Relaxed structures: P41212 TeO2(101) on P4/nmm LaOF(001)

2 cells of TeO2(101) on 5 of LaOF(001), with [010] along [120]; the film is strained by +1.1% and −5.0% in the plane and +2.0% along its normal. The learned potential PET-MAD placed the film on the substrate, for up to three pairs of terminations. DFT then relaxed up to 6 Å on each side of the interface, with the rest of the substrate held and the rest of the film rigid, and the same atoms of each slab alone.

The interface (40 F, 40 La, 120 O and 40 Te atoms), relaxed in r2SCAN+rVV10:
240
Lattice="4.0587 8.1174 0 -8.1174 4.0587 0 0 0 57.6" pbc="T T F"
F -8.092 4.056 7.139
F -4.033 4.056 7.139
F 0.025 4.056 7.139
F -4.033 8.115 7.139
F 0.025 8.115 7.139
La -0.001 2.022 8.495
La -4.06 6.081 8.495
La -0.001 6.081 8.495
La -4.06 10.14 8.495
La -0.001 10.14 8.495
O -2.03 2.029 9.649
O -6.089 6.087 9.649
O -2.03 6.087 9.649
O 2.029 6.087 9.649
O -2.03 10.146 9.649
O -0.001 0.001 9.89
O -4.059 4.059 9.89
O -0.001 4.06 9.89
O -4.059 8.118 9.89
O -0.001 8.118 9.89
La -6.094 4.058 11.029
La -2.035 4.058 11.029
La 2.024 4.058 11.029
La -2.035 8.117 11.029
La 2.024 8.117 11.029
F 0 0 12.69
F -2.029 2.029 12.69
F -4.059 4.059 12.69
F 0 4.059 12.69
F -6.088 6.088 12.69
F -2.029 6.088 12.69
F 2.029 6.088 12.69
F -4.059 8.117 12.69
F 0 8.117 12.69
F -2.029 10.147 12.69
La -4.059 2.029 14.334
La 0 2.029 14.334
La -4.059 6.088 14.334
La 0 6.088 14.334
La -4.059 10.147 14.334
O 0 0 15.588
O -2.029 2.029 15.588
O -4.059 4.059 15.588
O 0 4.059 15.588
O -6.088 6.088 15.588
O -2.029 6.088 15.588
O 2.029 6.088 15.588
O -4.059 8.117 15.588
O 0 8.117 15.588
O -2.029 10.147 15.588
La -6.088 4.059 16.843
La -2.029 4.059 16.843
La 2.029 4.059 16.843
La -2.029 8.117 16.843
La 2.029 8.117 16.843
F 0 0 18.487
F -2.029 2.029 18.487
F -4.059 4.059 18.487
F 0 4.059 18.487
F -6.088 6.088 18.487
F -2.029 6.088 18.487
F 2.029 6.088 18.487
F -4.059 8.117 18.487
F 0 8.117 18.487
F -2.029 10.147 18.487
La -4.059 2.029 20.131
La 0 2.029 20.131
La -4.059 6.088 20.131
La 0 6.088 20.131
La -4.059 10.147 20.131
O 0 0 21.385
O -2.029 2.029 21.385
O -4.059 4.059 21.385
O 0 4.059 21.385
O -6.088 6.088 21.385
O -2.029 6.088 21.385
O 2.029 6.088 21.385
O -4.059 8.117 21.385
O 0 8.117 21.385
O -2.029 10.147 21.385
La -6.088 4.059 22.64
La -2.029 4.059 22.64
La 2.029 4.059 22.64
La -2.029 8.117 22.64
La 2.029 8.117 22.64
F 0 0 24.284
F -2.029 2.029 24.284
F -4.059 4.059 24.284
F 0 4.059 24.284
F -6.088 6.088 24.284
F -2.029 6.088 24.284
F 2.029 6.088 24.284
F -4.059 8.117 24.284
F 0 8.117 24.284
F -2.029 10.147 24.284
La -0.009 10.148 25.846
La 0.022 2.026 25.947
La -4.088 6.115 25.952
La 0.028 6.064 25.961
La -4.082 10.159 25.967
O 0.043 8.106 27.024
O -2.03 10.184 27.046
O -2.037 2.053 27.089
O -4.108 4.073 27.188
O -6.124 6.094 27.188
O -2.035 6.085 27.205
O -4.071 8.119 27.24
O 0.001 0.02 27.3
O 0.014 4.049 27.3
O 2.056 6.079 27.291
La -2.122 4.021 28.327
La -1.928 8.21 28.346
La 2.001 8.179 28.437
La -6.074 3.977 28.504
La -6.059 8.06 28.515
F -0.117 9.773 29.171
F 0.156 6.737 29.451
F -4.984 6.049 29.619
F -3.075 10.057 29.579
F -1.22 2.306 29.744
O -3.59 3.663 30.783
O -2.063 7.419 30.821
O 3.2 7.953 30.864
O 1.052 4.332 31.009
Te -0.917 5.944 31.156
Te -2.9 1.983 31.262
O -6.262 4.424 31.372
O -4.421 8.537 31.515
Te -4.699 5.356 31.944
Te -2.731 9.274 31.935
O 0.367 6.858 32.16
Te -0.032 0.299 32.428
O -1.555 2.687 32.391
Te 1.949 4.49 32.628
O -1.913 5.466 32.825
O -0.009 9.637 32.839
O -5.797 6.693 32.989
O -3.582 10.731 33.064
O -4.45 4.401 33.582
O -2.397 8.374 33.58
O 2.248 7.982 33.669
O 0.254 3.929 33.864
Te 0.406 8.081 33.936
Te -1.606 3.98 34.005
Te -5.412 3.358 35.124
Te -3.372 7.385 35.144
O -6.732 4.699 35.188
O -4.676 8.753 35.188
O 0.739 9.59 35.348
O -1.32 5.585 35.369
O -0.778 2.088 35.8
O 1.255 6.16 35.788
Te 1.047 2.484 36.139
Te 3.076 6.546 36.143
O -4.045 4.046 36.242
O -2.015 8.104 36.242
O -4.271 6.738 36.933
O -2.242 10.797 36.933
Te -2.455 1.743 37.011
Te -0.426 5.801 37.011
O 0.292 4.073 37.367
O 2.322 8.132 37.367
O -6.76 5.691 37.796
O -4.731 9.749 37.796
O -2.151 4.869 37.892
O -0.122 8.928 37.892
Te -4.011 5.197 38.024
Te -1.981 9.255 38.024
Te -7.744 4.505 39.284
Te -5.715 8.564 39.284
O -0.924 1.828 39.352
O 1.105 5.887 39.352
O -3.587 6.691 39.477
O -1.558 10.75 39.477
O -3.094 3.286 39.965
O -1.064 7.345 39.965
Te -1.253 3.675 40.296
Te 0.776 7.733 40.296
O -6.343 5.195 40.368
O -4.313 9.253 40.368
Te -4.753 2.892 41.137
O 1.548 3.828 41.058
Te -2.724 6.95 41.137
O 3.577 7.887 41.058
O -2.006 5.222 41.493
O 0.024 9.28 41.493
O -0.941 2.781 41.921
O 1.089 6.84 41.921
O -4.449 6.018 42.017
O -2.42 10.077 42.017
Te -6.309 6.346 42.15
Te -4.279 10.404 42.15
Te -1.925 1.595 43.409
Te 0.105 5.654 43.409
O -3.222 2.977 43.478
O -1.193 7.036 43.478
O -5.885 7.84 43.602
O -3.856 11.899 43.602
O -5.392 4.435 44.091
O -3.362 8.494 44.091
Te -3.551 4.824 44.421
Te -1.522 8.882 44.421
O -0.523 2.285 44.493
O 1.506 6.344 44.493
O -0.75 4.977 45.184
O 1.279 9.036 45.184
Te -7.051 4.041 45.263
Te -5.022 8.099 45.263
O -4.254 6.392 45.635
O -2.225 10.451 45.635
O -3.2 3.926 46.056
O -1.171 7.985 46.056
O 1.344 3.165 46.166
O 3.373 7.224 46.166
Te -0.508 3.436 46.283
Te 1.521 7.495 46.283
O -5.515 4.262 47.449
O -3.485 8.321 47.449
Te -4.328 2.826 47.492
Te -2.299 6.885 47.492
O -0.236 4.909 47.83
O 1.793 8.968 47.83
O 0.341 1.139 48.397
O 2.371 5.198 48.397
O -2.987 3.6 48.689
Te -6.071 5.992 48.691
O -0.958 7.658 48.689
Te -4.041 10.05 48.691
O -3.271 6.331 49.26
O -1.242 10.389 49.26
Te -1.459 1.003 49.548
Te 0.57 5.062 49.548
O 1.026 3.266 49.941
O 3.055 7.324 49.941
O -5.39 5.024 50.152
O -3.361 9.083 50.152
Te -3.215 4.729 50.273
Te -1.185 8.788 50.273
O -1.273 4.767 50.438
O 0.757 8.826 50.438

The strained slab of P41212 TeO2(101) alone (80 O and 40 Te atoms), relaxed in r2SCAN+rVV10:
120
Lattice="4.0587 8.1174 0 -8.1174 4.0587 0 0 0 33.6" pbc="T T F"
O -3.956 3.535 7.102
O -1.926 7.594 7.102
Te -2.799 1.989 7.264
Te -0.769 6.048 7.265
O 0.788 4.471 7.367
O 2.816 8.529 7.367
O -6.505 4.499 7.6
O -4.476 8.557 7.6
Te -4.795 5.198 7.977
Te -2.765 9.256 7.978
O -1.508 2.911 8.267
O 0.523 6.97 8.267
Te -0.068 0.446 8.823
Te 1.962 4.504 8.824
O -1.802 5.522 8.829
O 0.227 9.581 8.828
O -5.747 6.737 9.124
O -3.719 10.796 9.123
O -4.423 4.476 9.688
O -2.392 8.534 9.688
Te -1.609 4.013 10.044
Te 0.421 8.072 10.044
O 0.241 3.879 10.072
O 2.271 7.937 10.071
Te -5.438 3.363 11.229
Te -3.409 7.422 11.229
O -6.753 4.703 11.309
O -4.725 8.762 11.31
O -1.37 5.576 11.448
O 0.658 9.635 11.448
O -0.82 2.109 11.899
O 1.21 6.167 11.899
Te 1.01 2.522 12.234
Te 3.039 6.581 12.234
O -4.08 4.066 12.33
O -2.05 8.125 12.33
O -4.306 6.758 13.02
O -2.277 10.817 13.02
Te -2.49 1.763 13.099
Te -0.461 5.822 13.099
O 0.257 4.093 13.454
O 2.287 8.152 13.454
O -6.795 5.711 13.883
O -4.766 9.77 13.883
O -2.186 4.889 13.979
O -0.157 8.948 13.979
Te -4.046 5.217 14.112
Te -2.016 9.275 14.112
O -0.959 1.848 15.44
Te -7.779 4.525 15.371
O 1.07 5.907 15.44
Te -5.75 8.584 15.371
O -3.622 6.711 15.564
O -1.593 10.77 15.564
O -3.129 3.306 16.053
O -1.099 7.365 16.053
Te -1.288 3.695 16.383
Te 0.741 7.753 16.383
O -6.378 5.215 16.455
O -4.348 9.274 16.455
O 1.513 3.848 17.146
O 3.542 7.907 17.146
Te -4.788 2.912 17.224
Te -2.759 6.971 17.224
O -2.041 5.242 17.58
O -0.011 9.301 17.58
O -0.976 2.801 18.009
O 1.054 6.86 18.009
O -4.484 6.038 18.105
O -2.455 10.097 18.105
Te -6.344 6.366 18.237
Te -4.314 10.425 18.237
Te -1.959 1.615 19.497
Te 0.07 5.674 19.497
O -3.257 2.997 19.565
O -1.228 7.056 19.565
O -5.92 7.86 19.69
O -3.891 11.919 19.69
O -5.427 4.455 20.178
O -3.397 8.514 20.178
Te -3.586 4.844 20.509
Te -1.557 8.902 20.509
O -0.558 2.305 20.581
O 1.471 6.364 20.581
O -0.785 4.997 21.271
O 1.244 9.056 21.271
Te -7.086 4.061 21.35
Te -5.057 8.12 21.35
O -4.289 6.412 21.723
O -2.26 10.471 21.723
O -3.235 3.946 22.143
O -1.206 8.005 22.143
O 1.309 3.186 22.254
O 3.338 7.244 22.254
Te -0.543 3.456 22.37
Te 1.486 7.515 22.37
O -5.55 4.282 23.536
O -3.52 8.341 23.536
Te -4.363 2.846 23.58
Te -2.334 6.905 23.58
O -0.271 4.93 23.918
O 1.758 8.988 23.918
O 0.306 1.159 24.485
O 2.336 5.218 24.485
O -3.022 3.62 24.776
Te -6.105 6.012 24.778
O -0.993 7.679 24.776
Te -4.076 10.07 24.778
O -3.306 6.351 25.347
O -1.277 10.41 25.347
Te -1.494 1.023 25.636
Te 0.535 5.082 25.636
O 0.991 3.286 26.029
O 3.02 7.345 26.029
O -5.425 5.045 26.24
O -3.396 9.103 26.24
Te -3.25 4.75 26.36
Te -1.22 8.808 26.36
O -1.308 4.787 26.525
O 0.722 8.846 26.525
